Relaxed crystal structures

Tl2Re3Se6 (C2/c), relaxed in r2SCAN:
{"group": "C2/c", "cell": {"a": 17.464, "b": 10.044, "c": 12.359, "beta": 90.49}, "sites": [["Tl", "4e", 0, 0.0945, 0.25], ["Tl", "4e", 0, 0.7143, 0.25], ["Tl", "8f", 0.1056, 0.2504, 0.4908], ["Re", "8f", 0.1614, 0.3468, 0.0231], ["Re", "8f", 0.2071, 0.1764, 0.8747], ["Re", "8f", 0.2101, 0.1105, 0.0818], ["Se", "8f", 0.0376, 0.4731, 0.0796], ["Se", "8f", 0.0837, 0.1371, 0.9788], ["Se", "8f", 0.1448, 0.0807, 0.6962], ["Se", "8f", 0.1616, 0.4084, 0.8258], ["Se", "8f", 0.1687, 0.2799, 0.2201], ["Se", "8f", 0.2445, 0.4509, 0.5635]]}

K2Re3Se6 (C2/c), relaxed in r2SCAN:
{"group": "C2/c", "cell": {"a": 17.312, "b": 10.153, "c": 12.401, "beta": 88.45}, "sites": [["K", "4e", 0, 0.1071, 0.25], ["K", "4e", 0, 0.7188, 0.25], ["K", "8f", 0.1138, 0.2604, 0.4832], ["Re", "8f", 0.1598, 0.344, 0.0257], ["Re", "8f", 0.2085, 0.1781, 0.8754], ["Re", "8f", 0.2097, 0.11, 0.0818], ["Se", "8f", 0.0321, 0.4656, 0.0813], ["Se", "8f", 0.0829, 0.1354, 0.9822], ["Se", "8f", 0.1477, 0.0852, 0.697], ["Se", "8f", 0.1622, 0.408, 0.8298], ["Se", "8f", 0.1647, 0.2769, 0.2217], ["Se", "8f", 0.243, 0.4565, 0.5675]]}

In2Re3Se6 (C2/c), relaxed in r2SCAN:
{"group": "C2/c", "cell": {"a": 17.417, "b": 9.913, "c": 12.333, "beta": 92.61}, "sites": [["In", "4e", 0, 0.0931, 0.25], ["In", "4e", 0, 0.7094, 0.25], ["In", "8f", 0.1024, 0.2461, 0.4907], ["Re", "8f", 0.1625, 0.3499, 0.0218], ["Re", "8f", 0.2049, 0.178, 0.8725], ["Re", "8f", 0.2096, 0.1085, 0.0796], ["Se", "8f", 0.0433, 0.4864, 0.0779], ["Se", "8f", 0.0818, 0.1412, 0.9729], ["Se", "8f", 0.1403, 0.0826, 0.6904], ["Se", "8f", 0.1602, 0.414, 0.8241], ["Se", "8f", 0.1714, 0.2782, 0.2186], ["Se", "8f", 0.2477, 0.4468, 0.5653]]}

K2Tc3Se6 (C2/c), relaxed in r2SCAN:
{"group": "C2/c", "cell": {"a": 17.264, "b": 10.136, "c": 12.39, "beta": 88.48}, "sites": [["K", "4e", 0, 0.1056, 0.25], ["K", "4e", 0, 0.7186, 0.25], ["K", "8f", 0.1143, 0.2613, 0.4819], ["Tc", "8f", 0.1601, 0.3438, 0.0259], ["Tc", "8f", 0.2085, 0.1793, 0.8754], ["Tc", "8f", 0.2096, 0.1101, 0.0809], ["Se", "8f", 0.0318, 0.4663, 0.0813], ["Se", "8f", 0.0836, 0.1371, 0.9817], ["Se", "8f", 0.1476, 0.0868, 0.6958], ["Se", "8f", 0.1631, 0.4087, 0.8316], ["Se", "8f", 0.1652, 0.2758, 0.2201], ["Se", "8f", 0.2434, 0.4591, 0.5685]]}

Cu2Re3Se6 (C2/c), relaxed in r2SCAN:
{"group": "C2/c", "cell": {"a": 16.602, "b": 9.996, "c": 12.125, "beta": 88.39}, "sites": [["Cu", "4e", 0, 0.9356, 0.25], ["Cu", "4e", 0, 0.5211, 0.25], ["Cu", "8f", 0.0559, 0.2402, 0.6005], ["Re", "8f", 0.1633, 0.3588, 0.0314], ["Re", "8f", 0.2004, 0.1845, 0.8754], ["Re", "8f", 0.2026, 0.1129, 0.0841], ["Se", "8f", 0.0512, 0.5299, 0.0714], ["Se", "8f", 0.0693, 0.1652, 0.9906], ["Se", "8f", 0.1324, 0.0863, 0.6979], ["Se", "8f", 0.1619, 0.4193, 0.8298], ["Se", "8f", 0.1673, 0.281, 0.2297], ["Se", "8f", 0.2596, 0.4515, 0.5678]]}

Au2Re3Se6 (C2/c), relaxed in r2SCAN:
{"group": "C2/c", "cell": {"a": 17.395, "b": 10.124, "c": 12.354, "beta": 87.7}, "sites": [["Au", "4e", 0, 0.9568, 0.25], ["Au", "4e", 0, 0.4958, 0.25], ["Au", "8f", 0.0897, 0.2546, 0.6073], ["Re", "8f", 0.1651, 0.3548, 0.0274], ["Re", "8f", 0.2042, 0.1777, 0.88], ["Re", "8f", 0.2059, 0.1178, 0.0863], ["Se", "8f", 0.0532, 0.5185, 0.0662], ["Se", "8f", 0.0805, 0.1566, 0.9945], ["Se", "8f", 0.1381, 0.0673, 0.7097], ["Se", "8f", 0.1658, 0.407, 0.8282], ["Se", "8f", 0.1692, 0.2891, 0.2252], ["Se", "8f", 0.2546, 0.4518, 0.5572]]}

Bi2Sn3Se6 (Cmcm), relaxed in r2SCAN:
{"group": "Cmcm", "cell": {"a": 4.202, "b": 13.961, "c": 21.644}, "sites": [["Bi", "8f", 0, 0.086, 0.1261], ["Sn", "8f", 0, 0.3578, 0.0513], ["Sn", "4c", 0, 0.7941, 0.25], ["Se", "8f", 0, 0.7421, 0.1119], ["Se", "4a", 0, 0, 0], ["Se", "4c", 0, 0.1596, 0.25], ["Se", "8f", 0, 0.4568, 0.1604]]}

Ag2Re3Se6 (C2/c), relaxed in r2SCAN:
{"group": "C2/c", "cell": {"a": 17.205, "b": 10.186, "c": 12.352, "beta": 88.88}, "sites": [["Ag", "4e", 0, 0.9699, 0.25], ["Ag", "4e", 0, 0.4979, 0.25], ["Ag", "8f", 0.0728, 0.2328, 0.5945], ["Re", "8f", 0.1639, 0.3543, 0.0236], ["Re", "8f", 0.2039, 0.174, 0.8802], ["Re", "8f", 0.2066, 0.1204, 0.0881], ["Se", "8f", 0.0534, 0.5215, 0.0602], ["Se", "8f", 0.0781, 0.1554, 0.9918], ["Se", "8f", 0.1409, 0.0632, 0.7093], ["Se", "8f", 0.1629, 0.3993, 0.8225], ["Se", "8f", 0.1689, 0.2945, 0.2225], ["Se", "8f", 0.2535, 0.4521, 0.5525]]}

Sn3Sb2Se6 (Pnma), relaxed in r2SCAN:
{"group": "Pnma", "cell": {"a": 25.243, "b": 4.098, "c": 12.193}, "sites": [["Sn", "4c", 0.4767, 0.25, 0.3419], ["Sn", "4c", 0.6163, 0.75, 0.3498], ["Sn", "4c", 0.5598, 0.25, 0.0352], ["Sb", "4c", 0.6965, 0.75, 0.0016], ["Sb", "4c", 0.6516, 0.25, 0.7084], ["Se", "4c", 0.5652, 0.25, 0.4698], ["Se", "4c", 0.5243, 0.75, 0.2184], ["Se", "4c", 0.6526, 0.25, 0.1429], ["Se", "4c", 0.605, 0.75, 0.8987], ["Se", "4c", 0.7294, 0.25, 0.8477], ["Se", "4c", 0.689, 0.75, 0.5877]]}

Tl2Re3Se6 (C2/c), relaxed in r2SCANh:
{"group": "C2/c", "cell": {"a": 17.45, "b": 10.025, "c": 12.341, "beta": 90.53}, "sites": [["Tl", "4e", 0, 0.0937, 0.25], ["Tl", "4e", 0, 0.7138, 0.25], ["Tl", "8f", 0.106, 0.25, 0.4909], ["Re", "8f", 0.1616, 0.3466, 0.0229], ["Re", "8f", 0.2072, 0.1765, 0.875], ["Re", "8f", 0.2103, 0.1108, 0.0817], ["Se", "8f", 0.0376, 0.4733, 0.0791], ["Se", "8f", 0.0842, 0.1372, 0.9788], ["Se", "8f", 0.145, 0.0805, 0.6962], ["Se", "8f", 0.1618, 0.4079, 0.8259], ["Se", "8f", 0.1689, 0.2799, 0.2195], ["Se", "8f", 0.2444, 0.4514, 0.5633]]}

Rb2Re3Se6 (C2/c), relaxed in r2SCAN:
{"group": "C2/c", "cell": {"a": 17.782, "b": 10.228, "c": 12.529, "beta": 88.52}, "sites": [["Rb", "4e", 0, 0.1282, 0.25], ["Rb", "4e", 0, 0.7231, 0.25], ["Rb", "8f", 0.1108, 0.2452, 0.4835], ["Re", "8f", 0.161, 0.3426, 0.0221], ["Re", "8f", 0.2103, 0.1722, 0.8787], ["Re", "8f", 0.2115, 0.1141, 0.085], ["Se", "8f", 0.0345, 0.4625, 0.0776], ["Se", "8f", 0.0882, 0.1313, 0.9847], ["Se", "8f", 0.1509, 0.0729, 0.7051], ["Se", "8f", 0.1642, 0.398, 0.8264], ["Se", "8f", 0.1671, 0.2862, 0.2182], ["Se", "8f", 0.24, 0.4566, 0.5581]]}

Tl2Tc3Se6 (C2/c), relaxed in r2SCAN:
{"group": "C2/c", "cell": {"a": 17.397, "b": 10.002, "c": 12.354, "beta": 90.72}, "sites": [["Tl", "4e", 0, 0.0944, 0.25], ["Tl", "4e", 0, 0.7149, 0.25], ["Tl", "8f", 0.1061, 0.2501, 0.4901], ["Tc", "8f", 0.1618, 0.347, 0.0234], ["Tc", "8f", 0.2066, 0.1775, 0.8749], ["Tc", "8f", 0.2099, 0.1104, 0.0809], ["Se", "8f", 0.0378, 0.4752, 0.0796], ["Se", "8f", 0.084, 0.1389, 0.9785], ["Se", "8f", 0.1438, 0.082, 0.6952], ["Se", "8f", 0.1621, 0.4096, 0.8277], ["Se", "8f", 0.1698, 0.2792, 0.2184], ["Se", "8f", 0.2451, 0.4526, 0.5644]]}
